Relaxed structures: amorphous Fe61Co18P14Ta7

A learned potential made each cell by melting and quenching, and DFT then relaxed it at 0 K.

A cell of the glass, with its volume free (Co17Fe60P14Ta7), relaxed in r2SCAN:
98
Lattice="10.5841 0 0 0 10.5841 0 0 0 10.5841" pbc="T T T"
P 4.738 7.889 0.066
Fe 9.788 8.767 0.083
Co 7.097 7.631 0.415
Fe 1.091 0.05 0.541
Fe 5.053 2.874 0.48
Fe 3.078 9.412 0.482
Ta 8.045 10.539 0.509
Fe 10.054 2.087 0.57
Ta 2.661 6.61 0.614
Fe 7.658 2.701 0.675
Fe 7.037 5.032 0.771
Fe 9.433 6.316 0.825
Ta 0.898 4.34 1.139
Fe 2.429 2.198 1.305
P 4.071 0.693 1.489
Fe 3.876 4.518 1.605
Fe 5.899 9.155 1.748
Fe 6.244 1.112 1.831
Fe 0.954 8.39 1.778
Fe 5.253 6.547 1.901
Co 9.973 10.434 2.134
Fe 8.486 8.231 2.272
Fe 9.073 4.123 2.387
Fe 6.333 3.606 2.591
Co 3.618 8.338 2.611
Fe 0.439 2.063 2.759
Fe 8.432 1.781 2.853
Co 7.563 5.961 2.93
Fe 2.396 5.916 3.025
Co 4.238 2.377 3.138
P 2.423 3.532 3.063
Ta 10.43 6.48 3.234
Ta 2.138 10.554 3.191
Fe 7.586 10.139 3.505
Fe 4.841 10.41 3.508
Fe 4.979 5.228 3.831
Co 10.159 8.972 3.881
Co 0.733 4.303 4.048
Ta 6.046 8.051 4.133
Fe 6.292 1.629 4.241
Fe 1.752 8.109 4.249
P 10.059 0.556 4.421
P 3.715 7.021 4.429
Fe 7.566 3.666 4.65
Co 8.42 7.457 4.668
Fe 9.777 2.806 4.831
Fe 1.542 1.756 5.103
P 5.205 3.467 5.154
Co 2.998 3.689 5.188
Fe 9.355 5.206 5.221
Fe 4.069 1.328 5.322
Fe 3.743 9.208 5.318
Fe 6.81 5.7 5.418
Co 8.151 1.36 5.584
Co 6.125 10.366 5.728
Fe 2.057 5.893 5.751
Fe 0.015 7.504 5.848
Fe 0.891 9.889 5.761
Ta 8.647 9.489 6.017
Co 0.72 3.676 6.353
Fe 4.426 6.951 6.532
Co 6.639 7.906 6.493
P 2.684 0.175 6.625
Fe 6.321 2.372 6.849
Fe 10.226 1.238 6.976
Co 2.042 8.204 7.041
Fe 8.684 3.62 7.143
Fe 8.554 6.81 7.126
Fe 4.345 4.478 7.223
Fe 10.542 5.616 7.419
Fe 2.519 2.347 7.58
P 6.281 5.713 7.613
Fe 4.66 0.645 7.733
P 2.038 4.702 7.844
P 6.137 9.532 7.758
Fe 10.31 8.937 7.881
Fe 7.755 0.502 7.964
Fe 3.174 6.546 8.514
Fe 3.768 9.023 8.537
Fe 1.769 10.491 8.611
P 4.656 2.793 8.724
Fe 0.26 3.217 8.676
Fe 5.741 7.531 8.733
Fe 8.077 8.743 8.844
Fe 6.804 3.794 8.996
P 8.692 2.16 9.219
P 9.846 6.982 9.182
Co 10.072 0.255 9.299
Fe 7.731 6.063 9.296
Fe 6.31 1.48 9.534
Co 0.944 5.631 9.644
Fe 1.356 8.243 9.597
Fe 2.946 3.937 9.828
Co 3.618 1.017 9.914
P 1.534 1.948 9.898
Fe 5.004 5.527 9.977
Fe 5.729 9.842 9.972
Fe 9.202 4.292 10.087

A cell of the glass, with its volume free (Co19Fe62P14Ta7), relaxed in r2SCAN:
102
Lattice="10.7244 0 0 0 10.7244 0 0 0 10.7244" pbc="T T T"
Fe 7.902 3.82 0.006
Fe 2.456 5.29 0.053
Fe 5.128 4.425 0.512
Fe 0.056 3.971 0.561
Co 9.646 10.482 0.659
P 2.872 0.825 0.772
Co 6.229 2.084 0.815
Fe 7.006 6.105 0.87
Fe 7.927 8.572 0.899
Fe 2.337 3.189 1.233
Fe 0.627 1.157 1.428
Fe 5.563 8.245 1.4
Fe 8.859 2.396 1.585
Co 7.603 0.286 1.723
P 9.498 7.203 1.714
Fe 0.55 8.646 1.79
Fe 3.313 7.35 1.851
P 3.514 5.034 2.081
Fe 2.644 9.649 2.121
Ta 4.897 0.231 2.192
Ta 1.118 5.853 2.261
Fe 4.642 2.944 2.429
Fe 6.914 4.032 2.384
Fe 9.172 4.94 2.364
Co 5.388 6.033 2.63
Fe 2.544 1.408 3.049
Fe 0.292 3.068 3.018
P 6.818 9.427 2.99
Co 9.045 9.37 2.964
P 9.541 0.877 3.057
Fe 7.524 7.098 3.093
Fe 6.614 1.741 3.404
Fe 10.334 7.259 3.744
Co 4.856 8.402 3.668
Fe 2.775 3.704 3.844
Ta 0.729 10.308 3.994
Fe 8.467 2.934 4.084
Fe 2.283 8.059 4.052
P 7.722 5.187 4.345
Fe 3.675 6.069 4.344
P 3.448 10.297 4.376
Fe 4.467 1.804 4.697
Fe 5.532 3.995 4.754
Fe 1.195 5.748 4.811
Fe 5.806 10.505 4.827
Co 9.848 4.672 4.894
P 9.546 8.975 5.011
Fe 8.447 0.252 5.104
Fe 7.284 8.578 5.073
Fe 10.255 1.856 5.27
P 1.008 3.554 5.266
Fe 6.056 6.444 5.252
Co 8.88 6.89 5.707
Co 0.524 7.982 5.814
Ta 2.216 1.444 5.882
Fe 6.694 1.831 6.095
Fe 4.794 8.475 6.066
Co 2.358 9.544 6.244
Fe 2.611 7.12 6.39
Ta 3.013 4.421 6.51
Fe 0.131 10.536 6.601
P 9.145 3.125 6.704
Co 8.046 5.029 6.783
Fe 4.436 0.05 6.916
Fe 6.882 10.045 6.944
Fe 0.219 5.851 7.036
Co 5.804 4.501 7.092
Fe 9.108 8.975 7.203
Fe 4.73 2.429 7.306
Fe 7.003 7.417 7.374
Fe 8.71 0.898 7.534
Fe 4.692 6.5 7.55
Fe 0.33 2.186 7.731
P 2.658 2.511 8.246
Ta 0.812 8.376 8.232
Fe 2.091 0.153 8.287
Fe 7.58 2.912 8.286
Co 9.062 6.854 8.407
Fe 3.329 8.606 8.373
Fe 2.434 6.213 8.549
Fe 6.116 0.838 8.64
Co 5.548 8.989 8.567
Fe 9.516 4.424 8.733
Fe 3.997 4.416 9.025
Fe 10.31 10.664 9.039
Co 1.254 4.074 9.084
Fe 6.77 5.393 9.108
Co 8.056 9.514 9.171
P 5.822 3.138 9.516
P 0.333 6.144 9.498
P 6.974 7.639 9.781
Co 4.175 1.715 9.936
Fe 9.915 2.257 9.877
Co 1.51 1.782 10.017
Fe 7.977 1.054 10.164
Ta 4.53 6.902 10.195
Fe 9.96 8.312 10.295
Fe 1.378 9.966 10.502
Fe 1.912 7.665 10.644
Fe 3.824 9.534 10.6
Co 9.173 5.871 10.689
Fe 6.181 10.128 10.666

A cell of the glass, with its volume free (Co17Fe60P14Ta7), relaxed in r2SCAN:
98
Lattice="10.5913 0 0 0 10.5913 0 0 0 10.5913" pbc="T T T"
Fe 6.585 5.331 0.073
P 7.953 8.885 0.083
Fe 9.719 0.001 0.298
Fe 0.501 3.6 0.3
P 8.989 2.253 0.545
Fe 10.523 8.217 0.575
Fe 6.968 0.952 0.84
Ta 4.051 6.182 0.945
Ta 1.992 10.226 1.049
Fe 5.049 3.374 1.154
P 2.685 4.124 1.196
Co 4.18 8.715 1.247
Fe 4.537 0.555 1.292
Fe 6.407 7.626 1.397
Ta 8.671 6.178 1.69
Fe 0.477 1.665 1.788
Fe 1.067 5.763 1.792
Fe 7.379 3.454 1.864
Fe 3.161 2.169 2.245
Fe 8.544 9.097 2.235
Co 6.028 5.477 2.445
Co 8.799 1.14 2.466
Fe 2.151 7.836 2.477
Fe 9.688 3.626 2.697
P 10.402 7.684 2.826
P 6.419 1.473 3.015
Ta 5.84 9.691 3.129
Fe 0.185 10.084 3.1
Fe 1.476 3.727 3.208
Fe 3.674 4.971 3.155
Fe 3.128 9.906 3.318
Fe 4.592 7.421 3.453
Fe 7.26 7.319 3.638
P 1.824 1.253 3.742
Fe 5.522 3.37 3.822
Fe 7.759 4.815 3.911
Fe 10.051 5.769 4.052
Fe 4.174 1.287 4.204
Co 7.967 2.499 4.291
Fe 8.17 10.449 4.299
Fe 10.335 1.806 4.486
Fe 2.03 6.086 4.545
Co 0.824 8.264 4.682
P 2.956 8.232 4.841
Fe 5.67 5.702 4.941
Fe 9.044 8.228 4.879
Co 3.632 3.985 5.221
Co 0.701 4.179 5.273
Fe 6.338 0.883 5.416
P 10.098 10.29 5.481
Fe 1.795 10.388 5.568
Fe 4.258 9.893 5.726
Ta 6.428 8.415 5.807
Fe 9.06 4.065 5.943
Co 7.937 6.057 5.907
Fe 2.145 2.216 6.043
Fe 6.534 3.689 6.03
Co 3.992 6.778 6.091
Fe 10.552 6.463 6.282
Fe 8.597 1.617 6.447
Fe 4.614 2.021 6.578
P 0.021 2.734 6.824
Fe 8.285 9.913 6.845
Co 0.012 8.753 6.966
Ta 2.092 5.153 7.121
Co 4.709 4.678 7.175
Fe 2.336 8.384 7.201
P 8.599 7.574 7.325
Co 5.818 0.016 7.58
Fe 6.146 6.438 7.658
Fe 2.853 0.55 7.803
Fe 10.474 0.537 7.821
P 6.818 2.204 7.767
Fe 4.693 8.605 7.783
P 3.334 3.055 8.169
Fe 7.512 4.558 8.209
Fe 10.102 4.823 8.251
Co 7.045 8.692 8.5
Co 1.24 2.791 8.56
Co 3.552 6.613 8.621
Fe 0.713 7.057 8.604
Fe 9.185 2.572 8.733
Fe 9.46 9.036 8.978
Fe 7.84 0.479 9.123
Fe 1.211 9.52 9.167
Ta 5.005 1.504 9.459
Fe 4.671 4.47 9.504
Co 8.297 6.811 9.639
Fe 3.628 9.679 9.629
Fe 2.043 5.079 9.752
Fe 5.404 7.433 9.814
P 0.95 1.109 9.883
Fe 6.965 2.946 9.982
P 10.451 5.958 10.37
Fe 2.284 7.704 10.396
Co 5.888 9.738 10.355
Fe 2.814 2.264 10.451
Fe 8.865 4.383 10.503

A cell of the glass, with its volume free (Co19Fe62P14Ta7), relaxed in r2SCAN:
102
Lattice="10.7164 0 0 0 10.7164 0 0 0 10.7164" pbc="T T T"
Fe 9.112 8.218 0.018
Co 3.295 2.203 0.072
Fe 1.015 7.573 0.138
Fe 3.29 9.093 0.057
Co 5.444 3.198 0.186
Fe 9.672 5.926 0.397
P 5.352 7.762 0.444
Fe 3.308 6.618 0.715
Fe 7.732 2.185 0.845
Fe 9.896 3.678 0.807
Fe 2.204 0.427 1.148
Ta 5.343 0.612 1.275
Fe 7.518 4.652 1.348
Fe 3.557 4.291 1.437
Fe 6.847 9.1 1.398
Ta 10.152 1.306 1.506
Co 1.543 3.06 1.503
Co 5.466 5.729 1.828
P 9.035 9.662 1.904
Fe 1.125 5.596 2.037
Co 10.266 7.696 2.053
Fe 7.969 7.036 2.218
Fe 2.226 8.273 2.228
Fe 0.57 9.957 2.42
Co 3.749 2.151 2.525
Co 6.181 2.932 2.471
Fe 4.772 8.199 2.616
Co 9.577 5.242 2.731
Fe 7.677 0.662 2.812
Co 8.537 3.012 2.914
Fe 3.225 6.089 3.107
Fe 3.438 10.34 3.125
Fe 1.506 1.391 3.227
P 0.15 3.342 3.259
P 5.925 9.949 3.524
Co 7.195 5.166 3.67
Fe 2.448 3.711 3.905
Fe 4.82 4.054 3.921
P 0.686 7.892 3.893
P 5.254 6.401 4.049
Fe 9.646 1.239 4.231
Co 5.447 1.27 4.177
Fe 9.469 9.371 4.203
Fe 9.473 6.787 4.509
Fe 0.913 5.466 4.63
Fe 1.367 10.146 4.604
Fe 2.849 8.014 4.705
Ta 7.027 7.991 4.733
Fe 9.483 3.941 4.912
Fe 3.338 1.322 5.031
Ta 7.096 2.839 5.151
Fe 7.516 0.053 5.324
Fe 3.445 5.657 5.403
Fe 4.386 9.751 5.454
P 8.062 5.52 5.626
Ta 0.994 2.058 5.694
Fe 5.882 5.169 5.967
Fe 4.263 3.22 6.185
Fe 5.032 7.461 6.314
Ta 0.425 8.044 6.326
Fe 10.19 10.534 6.294
P 8.533 8.978 6.527
Co 2.154 4.046 6.625
Fe 9.456 2.174 6.741
Fe 2.149 10.391 6.788
Fe 10.502 5.004 6.861
Ta 5.439 0.961 7.006
Co 8.845 6.929 7.077
Co 2.992 7.94 7.103
Co 6.288 9.243 7.117
P 1.802 6.096 7.19
Fe 8.168 4.361 7.424
P 7.457 2.262 7.618
Fe 4.123 5.59 7.724
Fe 8.139 0.072 7.992
Fe 2.914 1.824 7.978
P 0.761 3.017 8.003
Fe 6.546 6.127 8.083
Co 0.373 0.699 8.231
Fe 5.656 3.64 8.203
Fe 3.922 9.888 8.27
Fe 9.875 9.025 8.543
Fe 0.142 6.654 8.815
Fe 1.555 8.909 8.787
Fe 4.903 7.738 8.933
Fe 7.545 8.424 8.913
P 8.685 6.076 9.038
Fe 3.303 3.93 9.214
Co 10.084 4.207 9.18
Co 2.61 6.628 9.248
P 2.211 0.226 9.538
P 4.663 1.166 9.454
Fe 6.778 1.595 9.569
Fe 9.319 1.881 9.563
Fe 5.916 9.957 9.664
Fe 7.662 4.043 9.783
Fe 0.989 2.174 10.128
Fe 5.12 5.406 10.103
Fe 1.327 4.905 10.453
Fe 0.216 10.186 10.519
Co 7.185 6.63 10.613
Fe 8.194 10.533 10.587
